Relaxed structures from a DFT study of an interstitial N2 molecule in amorphous In-Ga-Zn oxide (In:Ga:Zn = 4:2:3)

They can include metastable forms and reference structures, such as a clean host or a free molecule. Learned potentials proposed many of the starting structures, and made any amorphous part.

A periodic cell (Ga16In32N2O96Zn24), relaxed in r2SCAN:
170
Lattice="12.9333 0 0 0 12.9333 0 0 0 12.9333" pbc="T T T"
O 4.65 5.525 0.014
In 5.14 7.68 0.044
O 10.569 9.75 0.027
Zn 3.542 1.931 0.182
Zn 2.857 4.743 0.297
O 1.968 0.731 0.523
Ga 11.362 8.163 0.532
O 5.2 0.923 0.575
Zn 9.915 1.202 0.581
Zn 8.807 10.501 0.639
O 0.218 8.65 0.683
Ga 6.91 1.573 0.795
O 1.326 5.756 0.795
In 11.62 11.475 0.974
O 6.954 3.337 1.116
O 9.639 12.273 1.18
O 8.836 5.645 1.329
Zn 1.803 7.542 1.414
O 6.529 8.261 1.442
In 3.465 10.232 1.418
O 0.148 2.588 1.513
O 3.63 3.426 1.555
Zn 5.379 4.371 1.556
O 3.646 8.125 1.643
O 11.707 4.952 1.802
O 9.788 2.564 2.009
O 10.618 7.719 2.148
Zn 1.024 0.896 2.215
Ga 11.526 3.123 2.224
Zn 5.275 12.845 2.24
Zn 7.499 6.847 2.29
O 7.189 0.626 2.386
Ga 10.32 5.967 2.44
O 8.227 10.423 2.445
O 5.213 10.892 2.401
O 12.484 12.69 2.39
Zn 0.547 5.348 2.552
In 8.146 3.9 2.729
Zn 0.169 9.114 2.84
Ga 6.626 9.497 2.787
O 1.925 10.188 2.846
O 11.325 10.257 2.762
O 6.528 5.329 2.908
Ga 8.405 12.27 2.861
O 0.885 7.22 3.187
In 3.129 3.332 3.6
O 1.887 1.639 3.746
Zn 4.087 7.955 3.687
O 7.966 8.095 3.729
In 9.822 9.04 3.688
O 9.816 12.802 3.95
O 11.642 2.715 4
O 5.128 3.286 3.96
O 1.343 4.391 4.019
O 9.647 5.19 3.968
O 3.796 6.005 3.999
O 4.766 0.292 4.111
In 11.985 11.794 4.201
Zn 6.154 1.693 4.438
O 5.603 9.142 4.357
O 7.958 2.693 4.475
In 9.89 1.861 4.554
O 7.392 11.835 4.551
Zn 0.444 2.702 4.697
In 5.502 5.111 4.791
O 12.788 9.751 4.764
In 1.913 6.365 4.923
In 5.449 11.278 4.921
O 10.845 7.56 4.981
In 1.882 10.209 4.985
In 2.831 0.44 5.223
O 0.959 12.255 5.171
O 2.923 8.339 5.257
Zn 6.966 8.018 5.431
Ga 10.334 5.873 5.586
O 9.471 9.865 5.623
O 3.495 11.369 5.628
In 9.129 11.876 5.81
O 6.722 6.188 5.939
Ga 12.168 8.478 5.9
O 3.263 2.346 5.97
O 11.221 12.407 6.081
O 11.706 4.912 6.344
O 0.593 7.333 6.271
O 6.11 1.96 6.425
O 0.162 1.989 6.535
O 9.843 2.398 6.574
Zn 7.885 2.809 6.631
O 2.069 5.001 6.68
O 8.251 0.31 7.06
Zn 1.718 3.063 7.088
O 9.392 6.481 7.131
In 0.094 12.788 7.076
O 4.819 4.516 7.217
Zn 2.711 8.351 7.216
O 7.218 8.773 7.22
O 5.601 11.397 7.216
Ga 4.576 2.623 7.312
In 9.449 8.632 7.348
O 1.572 10.017 7.276
Zn 6.362 0.271 7.474
In 11.579 3.121 7.52
O 11.532 9.101 7.492
O 2.221 0.16 7.556
Zn 6.594 5.469 7.707
In 0.25 5.857 7.655
In 3.268 11.262 7.803
Ga 5.901 9.727 8.042
Ga 3.335 5.197 8.104
Zn 9.515 1.146 8.202
O 7.637 3.916 8.214
O 4.096 9.352 8.299
O 2.376 6.882 8.407
N 8.957 11.092 8.439
O 4.949 1.148 8.626
O 2.988 3.029 8.612
O 0.382 3.949 8.594
Ga 10.017 5.782 8.759
In 0.121 9.738 8.804
N 7.946 11.366 8.761
O 11.677 6.575 8.9
O 12.64 11.775 8.869
O 10.328 3.999 8.96
O 11.182 1.46 9.136
O 5.965 6.395 9.251
In 2.76 1.068 9.371
O 9.115 8.782 9.412
O 8.2 1.484 9.734
Ga 7.868 3.354 9.943
O 6.208 9.556 9.882
O 3.089 11.628 9.929
O 3.341 5.249 10.028
In 7.386 7.715 10.009
O 8.903 6.215 10.141
O 1.645 8.96 10.237
In 1.452 4.183 10.345
Ga 2.385 7.12 10.284
In 11.937 12.858 10.509
In 5.62 1.278 10.64
Zn 12.083 7.232 10.607
O 11.975 9.2 10.599
O 0.96 0.943 10.656
In 10.819 2.977 10.712
O 6.147 3.33 10.734
In 3.664 9.731 10.686
O 9.935 12.053 10.791
In 5.301 5.312 10.922
O 0.876 6.235 10.908
In 10.015 9.928 10.872
Ga 8.439 0.158 11.045
O 6.685 12.403 10.983
O 3.688 1.013 11.26
O 3.857 7.703 11.254
O 8.992 3.757 11.405
Ga 6.476 10.607 11.41
O 12.508 3.865 11.55
In 2.08 12.381 11.807
O 6.892 6.733 11.885
Zn 0.614 9.687 11.92
O 8.114 10.015 11.903
O 2.252 3.311 12.037
O 11.337 1.39 12.109
O 12.82 11.622 12.129
In 8.835 5.711 12.162
O 11.086 6.709 12.316
O 5.072 9.938 12.372
O 8.23 1.174 12.535
In 0.498 2.123 12.478
O 2.448 10.467 12.539
Zn 12.668 5.461 12.657

A periodic cell (Ga16In32N2O96Zn24), relaxed in HSE06:
170
Lattice="12.9333 0 0 0 12.9333 0 0 0 12.9333" pbc="T T T"
In 5.143 7.71 0.014
O 10.565 9.753 0.03
Zn 3.543 1.925 0.162
Zn 2.869 4.755 0.247
O 1.975 0.733 0.529
Ga 11.357 8.166 0.53
O 5.185 0.92 0.615
Zn 9.913 1.203 0.559
Zn 8.818 10.543 0.641
O 0.209 8.658 0.694
Ga 6.899 1.538 0.802
O 1.34 5.757 0.786
In 11.626 11.46 1.005
O 6.971 3.303 1.108
O 9.672 12.284 1.21
O 8.842 5.645 1.303
Zn 5.423 4.395 1.44
Zn 1.804 7.541 1.403
O 6.498 8.25 1.449
In 3.436 10.23 1.436
O 0.133 2.55 1.516
O 3.674 3.456 1.518
O 3.641 8.14 1.619
O 11.713 4.949 1.828
O 9.804 2.574 1.992
O 10.598 7.719 2.134
Zn 1.035 0.891 2.232
Ga 11.534 3.13 2.232
Zn 7.507 6.855 2.275
O 5.194 10.883 2.345
Zn 5.27 12.826 2.263
O 7.186 0.617 2.405
Ga 10.32 5.968 2.419
O 8.201 10.435 2.435
O 12.549 12.617 2.419
Zn 0.545 5.38 2.546
In 8.172 3.895 2.687
Ga 6.598 9.518 2.762
O 11.32 10.24 2.793
O 6.538 5.303 2.853
Zn 0.187 9.11 2.862
O 1.95 10.172 2.891
Ga 8.402 12.265 2.884
O 0.912 7.223 3.191
In 3.111 3.363 3.507
Zn 4.054 7.991 3.682
O 7.958 8.096 3.723
In 9.814 9.027 3.695
O 1.926 1.655 3.764
O 9.629 5.213 3.947
O 11.646 2.693 3.997
O 1.355 4.396 4.003
O 3.781 6.034 3.968
O 9.807 12.813 3.966
O 4.776 0.27 4.141
O 5.046 3.281 4.076
In 12.019 11.765 4.221
O 5.593 9.178 4.34
Zn 6.165 1.701 4.415
O 7.974 2.72 4.439
In 9.887 1.865 4.536
O 7.399 11.815 4.568
Zn 0.451 2.708 4.704
In 5.502 5.151 4.686
O 12.822 9.749 4.784
In 1.925 6.356 4.936
O 10.86 7.562 4.962
In 1.904 10.206 5.023
In 5.466 11.282 4.975
In 2.847 0.435 5.24
O 0.989 12.256 5.199
O 2.924 8.33 5.287
Zn 6.952 8.036 5.424
Ga 10.325 5.888 5.563
O 9.488 9.851 5.629
O 3.509 11.371 5.669
In 9.154 11.858 5.803
O 6.592 6.217 5.937
Ga 12.177 8.47 5.896
O 3.254 2.261 6.122
O 11.248 12.369 6.07
O 0.577 7.292 6.249
O 11.666 4.907 6.33
O 6.185 1.927 6.402
O 0.152 1.991 6.54
O 9.844 2.369 6.555
Zn 7.918 2.845 6.609
O 2.061 4.976 6.696
O 8.292 0.25 7.085
O 9.379 6.491 7.106
In 0.092 12.797 7.085
Zn 1.703 3.039 7.151
O 7.23 8.799 7.198
O 5.621 11.406 7.238
Ga 4.668 2.591 7.261
Zn 2.737 8.345 7.251
O 1.577 9.996 7.305
O 4.789 4.444 7.358
In 9.458 8.628 7.36
Zn 6.401 0.258 7.477
In 11.557 3.127 7.505
O 11.543 9.077 7.491
O 2.191 0.126 7.621
In 0.216 5.848 7.641
Zn 6.538 5.467 7.7
In 3.246 11.253 7.838
Ga 5.917 9.732 8.049
Ga 3.289 5.158 8.149
Zn 9.527 1.139 8.209
O 7.632 3.939 8.186
O 4.112 9.374 8.321
O 2.363 6.865 8.413
N 9.039 11.068 8.432
O 4.933 1.214 8.602
O 0.273 3.988 8.599
Ga 9.994 5.764 8.731
O 2.764 3.065 8.81
In 0.103 9.754 8.809
N 8.04 11.336 8.768
O 10.269 3.973 8.941
O 11.641 6.564 8.88
O 12.612 11.782 8.87
O 11.192 1.465 9.141
O 5.984 6.423 9.254
In 2.744 1.067 9.393
O 9.141 8.765 9.429
O 8.195 1.504 9.725
Ga 7.905 3.381 9.912
O 6.281 9.555 9.859
In 7.41 7.715 10.012
O 3.079 11.62 9.96
O 3.345 5.28 10.064
O 8.896 6.193 10.127
O 1.617 8.958 10.247
In 1.458 4.133 10.309
Ga 2.37 7.108 10.287
In 11.934 12.861 10.522
In 5.628 1.327 10.595
Zn 12.057 7.239 10.575
O 11.954 9.211 10.593
O 0.958 0.915 10.694
In 10.843 2.986 10.69
O 6.178 3.359 10.711
In 3.618 9.736 10.718
O 9.931 12.068 10.78
In 5.315 5.328 10.889
O 0.857 6.214 10.88
In 10.007 9.947 10.882
O 6.663 12.435 10.918
Ga 8.424 0.164 11.022
O 3.722 1.013 11.245
O 3.818 7.726 11.272
O 9.018 3.759 11.391
Ga 6.473 10.634 11.363
O 12.521 3.847 11.539
In 2.074 12.384 11.828
O 6.915 6.749 11.881
Zn 0.589 9.696 11.925
O 8.117 10.105 11.899
O 2.234 3.304 12.044
O 11.336 1.402 12.095
In 8.843 5.704 12.142
O 12.803 11.62 12.153
O 11.101 6.714 12.312
O 5.081 9.94 12.314
O 8.212 1.123 12.544
In 0.495 2.123 12.485
Zn 12.717 5.481 12.591
O 2.444 10.486 12.565
O 4.667 5.55 12.9
